Relaxed structures: P63/mmc Ti3SiC2(0001) on F-43m InP(111)B

7 cells of Ti3SiC2(0001) on 4 of InP(111)B, with [1-540] along [10-1]; the film is strained by +2.6% and +2.6% in the plane and −1.9% along its normal. The learned potential PET-MAD placed the film on the substrate, for up to three pairs of terminations. DFT then relaxed up to 6 Å on each side of the interface, with the rest of the substrate held and the rest of the film rigid, and the same atoms of each slab alone.

The interface (28 C, 28 In, 28 P, 14 Si and 42 Ti atoms), relaxed in r2SCAN+rVV10:
140
Lattice="8.3241 0 0 -4.162 7.2089 0 0 0 53.76" pbc="T T F"
P -2.079 6.01 6.803
In -2.077 3.839 8.371
In -3.952 7.098 8.377
In -0.203 7.091 8.378
P 6.247 1.202 8.96
In 2.088 3.614 9.262
P 2.087 1.191 9.551
P -0.014 4.817 9.551
P 4.189 4.822 9.552
In 6.242 1.203 11.74
In 2.081 1.203 12.077
In 0.002 4.806 12.076
In 4.161 4.806 12.078
P 0 2.403 12.837
P 4.162 2.403 12.837
P -2.081 6.007 12.837
P 2.081 6.007 12.837
In 0 2.403 15.386
In 4.162 2.403 15.386
In -2.081 6.007 15.386
In 2.081 6.007 15.386
P 0 0 16.235
P 4.162 0 16.235
P -2.081 3.604 16.235
P 2.081 3.604 16.235
In 0 0 18.784
In 4.162 0 18.784
In -2.081 3.604 18.784
In 2.081 3.604 18.784
P 2.081 1.202 19.634
P 6.243 1.202 19.634
P 0 4.806 19.634
P 4.162 4.806 19.634
In 2.081 1.202 22.182
In 6.243 1.202 22.182
In 0 4.806 22.182
In 4.162 4.806 22.182
P 0 2.403 23.032
P 4.162 2.403 23.032
P -2.081 6.007 23.032
P 2.081 6.007 23.032
In 0.08 2.51 25.561
In -2.028 5.883 25.562
In 1.943 6.03 25.564
In 4.153 2.408 25.678
P 0.001 0 25.963
P -2.01 3.522 26.571
P 2.109 3.71 26.581
P -0.108 7.194 26.579
In 4.163 7.202 28.381
In -1.432 3.489 29.112
In 1.877 4.248 29.127
In -0.479 6.737 29.122
P 6.214 0.525 29.65
P 1.514 1.556 29.64
P 4.703 5.085 29.631
Ti 8.292 0.001 31.436
Ti 5.937 2.042 31.548
Ti 0.582 3.076 31.48
Ti -1.83 5.148 31.478
Ti 1.176 6.199 31.479
Ti 2.928 1.029 31.562
Ti 3.548 4.144 31.571
C -0.619 1.713 32.538
C -0.025 4.808 32.513
C 2.952 5.837 32.549
C -2.408 6.87 32.541
C 4.748 0.679 32.576
C 2.335 2.742 32.576
C 5.33 3.796 32.576
Ti 6.526 0.336 33.84
Ti 1.153 1.371 33.841
Ti -1.211 3.445 33.835
Ti 1.745 4.463 33.838
Ti 4.739 5.509 33.842
Ti -0.607 6.518 33.836
Ti 4.141 2.404 33.851
C 8.301 0.001 35.101
C 2.952 1.032 35.104
C 5.926 2.066 35.104
C 0.569 3.094 35.1
C 3.544 4.123 35.108
C -1.803 5.151 35.098
C 1.164 6.181 35.1
Ti 4.738 0.69 36.179
Ti -0.614 1.72 36.179
Ti 2.359 2.749 36.179
Ti 5.332 3.779 36.179
Ti -0.019 4.809 36.179
Ti 2.954 5.839 36.179
Ti -2.397 6.869 36.179
Si 6.522 0.344 38.165
Si 1.171 1.374 38.165
Si 4.144 2.404 38.165
Si -1.208 3.433 38.165
Si 1.765 4.463 38.165
Si 4.738 5.493 38.165
Si -0.613 6.523 38.165
Ti 4.739 0.688 40.151
Ti -0.612 1.718 40.151
Ti 2.361 2.748 40.151
Ti 5.334 3.778 40.151
Ti -0.017 4.807 40.151
Ti 2.955 5.837 40.151
Ti -2.396 6.867 40.151
C 8.306 0.002 41.233
C 2.955 1.032 41.233
C 5.928 2.062 41.233
C 0.577 3.091 41.233
C 3.55 4.121 41.233
C -1.802 5.151 41.233
C 1.171 6.181 41.233
Ti 6.521 0.346 42.503
Ti 1.17 1.375 42.503
Ti 4.143 2.405 42.503
Ti -1.208 3.435 42.503
Ti 1.765 4.465 42.503
Ti 4.737 5.495 42.503
Ti -0.614 6.525 42.503
C 4.738 0.688 43.763
C -0.613 1.718 43.763
C 2.36 2.748 43.763
C 5.332 3.778 43.763
C -0.019 4.808 43.763
C 2.954 5.837 43.763
C -2.397 6.867 43.763
Ti 8.305 0.002 44.849
Ti 2.954 1.032 44.849
Ti 5.927 2.062 44.849
Ti 0.575 3.092 44.849
Ti 3.548 4.122 44.849
Ti -1.803 5.151 44.849
Ti 1.17 6.181 44.849
Si 6.523 0.359 46.963
Si 1.172 1.389 46.963
Si 4.145 2.419 46.963
Si -1.206 3.449 46.963
Si 1.767 4.479 46.963
Si 4.739 5.509 46.963
Si -0.612 6.538 46.963

The strained slab of P63/mmc Ti3SiC2(0001) alone (28 C, 14 Si and 42 Ti atoms), relaxed in r2SCAN+rVV10:
84
Lattice="8.3241 0 0 -4.162 7.2089 0 0 0 28.8" pbc="T T F"
Ti 2.95 1.027 6.663
Ti 5.923 2.057 6.663
Ti 0.572 3.087 6.663
Ti 3.545 4.117 6.663
Ti -1.806 5.147 6.663
Ti 1.167 6.176 6.663
Ti 4.139 7.206 6.663
C 4.74 0.685 7.645
C -0.611 1.715 7.645
C 2.361 2.745 7.645
C 5.334 3.774 7.645
C -0.017 4.804 7.645
C 2.956 5.834 7.645
C -2.395 6.864 7.645
Ti 6.523 0.341 8.977
Ti 1.171 1.371 8.977
Ti 4.144 2.401 8.977
Ti -1.207 3.431 8.977
Ti 1.766 4.46 8.977
Ti 4.739 5.49 8.977
Ti -0.612 6.52 8.977
C 8.306 -0.001 10.226
C 2.954 1.029 10.226
C 5.927 2.059 10.226
C 0.576 3.089 10.226
C 3.549 4.119 10.226
C -1.802 5.149 10.226
C 1.171 6.178 10.226
Ti 4.741 0.689 11.302
Ti -0.61 1.719 11.302
Ti 2.363 2.748 11.302
Ti 5.336 3.778 11.302
Ti -0.015 4.808 11.302
Ti 2.958 5.838 11.302
Ti -2.394 6.868 11.302
Si 6.525 0.343 13.288
Si 1.174 1.373 13.288
Si 4.147 2.402 13.288
Si -1.204 3.432 13.288
Si 1.769 4.462 13.288
Si 4.742 5.492 13.288
Si -0.609 6.522 13.288
Ti 4.743 0.687 15.274
Ti -0.609 1.717 15.274
Ti 2.364 2.747 15.274
Ti 5.337 3.776 15.274
Ti -0.014 4.806 15.274
Ti 2.959 5.836 15.274
Ti -2.392 6.866 15.274
C 8.31 0.001 16.356
C 2.959 1.031 16.356
C 5.931 2.06 16.356
C 0.58 3.09 16.356
C 3.553 4.12 16.356
C -1.798 5.15 16.356
C 1.175 6.18 16.356
Ti 6.525 0.344 17.626
Ti 1.174 1.374 17.626
Ti 4.146 2.404 17.626
Ti -1.205 3.434 17.626
Ti 1.768 4.464 17.626
Ti 4.741 5.494 17.626
Ti -0.61 6.524 17.626
C 4.741 0.687 18.886
C -0.61 1.717 18.886
C 2.363 2.747 18.886
C 5.336 3.777 18.886
C -0.015 4.806 18.886
C 2.958 5.836 18.886
C -2.393 6.866 18.886
Ti 8.309 0.001 19.973
Ti 2.957 1.031 19.973
Ti 5.93 2.061 19.973
Ti 0.579 3.091 19.973
Ti 3.552 4.12 19.973
Ti -1.799 5.15 19.973
Ti 1.174 6.18 19.973
Si 6.527 0.358 22.086
Si 1.175 1.388 22.086
Si 4.148 2.418 22.086
Si -1.203 3.448 22.086
Si 1.77 4.478 22.086
Si 4.743 5.508 22.086
Si -0.608 6.537 22.086

The interface (28 C, 28 In, 28 P, 14 Si and 42 Ti atoms), relaxed in r2SCAN+rVV10:
140
Lattice="8.3241 0 0 -4.162 7.2089 0 0 0 51.84" pbc="T T F"
In 4.173 2.575 6.589
In -2.222 5.916 6.588
In 2.248 5.921 6.587
P 0.015 0.289 6.705
P -1.818 3.456 6.704
P 1.844 3.461 6.701
P 0.013 7.205 6.773
In 0.009 0.018 9.293
In -2.058 3.595 9.293
In 2.071 3.595 9.29
In 0.01 7.208 9.383
P 2.083 1.206 10.181
P 6.259 1.204 10.181
P 0.007 4.796 10.181
P 4.169 4.805 10.162
In 2.081 1.202 12.721
In 6.243 1.202 12.721
In 0 4.806 12.721
In 4.162 4.806 12.721
P 0 2.403 13.571
P 4.162 2.403 13.571
P -2.081 6.007 13.571
P 2.081 6.007 13.571
In 0 2.403 16.119
In 4.162 2.403 16.119
In -2.081 6.007 16.119
In 2.081 6.007 16.119
P 0 0 16.969
P 4.162 0 16.969
P -2.081 3.604 16.969
P 2.081 3.604 16.969
In 0 0 19.518
In 4.162 0 19.518
In -2.081 3.604 19.518
In 2.081 3.604 19.518
P 2.081 1.202 20.367
P 6.243 1.202 20.367
P 0 4.806 20.367
P 4.162 4.806 20.367
In 2.081 1.202 22.916
In 6.243 1.202 22.916
In 0 4.806 22.916
In 4.162 4.806 22.916
P 2.04 6.025 23.435
P -2.086 6.005 23.654
P 0.045 2.363 24.021
P 4.143 2.449 24.031
P 2.662 6.206 25.465
In -2.098 5.896 26.102
In 0.642 2.072 26.79
In 3.826 2.99 26.81
In 6.117 0.92 27.033
In 1.337 4.995 27.18
P 3.456 0.209 27.536
P -1.416 3.925 27.506
P 4.299 6.154 27.682
Ti -0.335 0.615 29.388
Ti 2.619 1.686 29.375
Ti 5.652 2.749 29.373
Ti 0.226 3.761 29.417
Ti 3.255 4.803 29.406
Ti -2.12 5.818 29.357
Ti 0.807 6.859 29.456
C 1.446 0.335 30.448
C 4.4 1.371 30.441
C 2.034 3.409 30.43
C -0.949 2.389 30.452
C 5.022 4.441 30.455
C -0.342 5.468 30.479
C 2.641 6.504 30.469
Ti 6.199 1.021 31.743
Ti 0.844 2.044 31.729
Ti 3.819 3.072 31.721
Ti -1.537 4.113 31.737
Ti 1.445 5.13 31.743
Ti 4.425 6.163 31.743
Ti -0.95 7.194 31.745
C -0.344 0.676 32.999
C 2.63 1.706 32.998
C 5.6 2.733 33.002
C 0.256 3.762 33
C 3.222 4.792 32.998
C -2.127 5.823 33.002
C 0.845 6.854 33.002
Ti 1.443 0.331 34.078
Ti 4.416 1.36 34.078
Ti -0.935 2.39 34.078
Ti 2.038 3.42 34.078
Ti 5.011 4.45 34.078
Ti -0.34 5.48 34.078
Ti 2.633 6.51 34.078
Si 6.201 1.014 36.065
Si 0.849 2.044 36.065
Si 3.822 3.074 36.065
Si -1.529 4.104 36.065
Si 1.444 5.134 36.065
Si 4.417 6.164 36.065
Si -0.934 7.193 36.065
Ti 1.445 0.329 38.051
Ti 4.418 1.359 38.051
Ti -0.933 2.388 38.051
Ti 2.039 3.418 38.051
Ti 5.012 4.448 38.051
Ti -0.339 5.478 38.051
Ti 2.634 6.508 38.051
C -0.339 0.672 39.133
C 2.634 1.702 39.133
C 5.606 2.732 39.133
C 0.255 3.762 39.133
C 3.228 4.792 39.133
C -2.123 5.822 39.133
C 0.85 6.851 39.133
Ti 6.2 1.016 40.403
Ti 0.849 2.046 40.403
Ti 3.821 3.076 40.403
Ti -1.53 4.106 40.403
Ti 1.443 5.136 40.403
Ti 4.416 6.165 40.403
Ti -0.935 7.195 40.403
C 1.444 0.329 41.663
C 4.417 1.359 41.663
C -0.935 2.389 41.663
C 2.038 3.418 41.663
C 5.011 4.448 41.663
C -0.34 5.478 41.663
C 2.633 6.508 41.663
Ti -0.34 0.673 42.749
Ti 2.632 1.702 42.749
Ti 5.605 2.732 42.749
Ti 0.254 3.762 42.749
Ti 3.227 4.792 42.749
Ti -2.124 5.822 42.749
Ti 0.849 6.852 42.749
Si 3.229 0 44.863
Si 6.202 1.03 44.863
Si 0.85 2.06 44.863
Si 3.823 3.09 44.863
Si -1.528 4.12 44.863
Si 1.445 5.149 44.863
Si 4.418 6.179 44.863
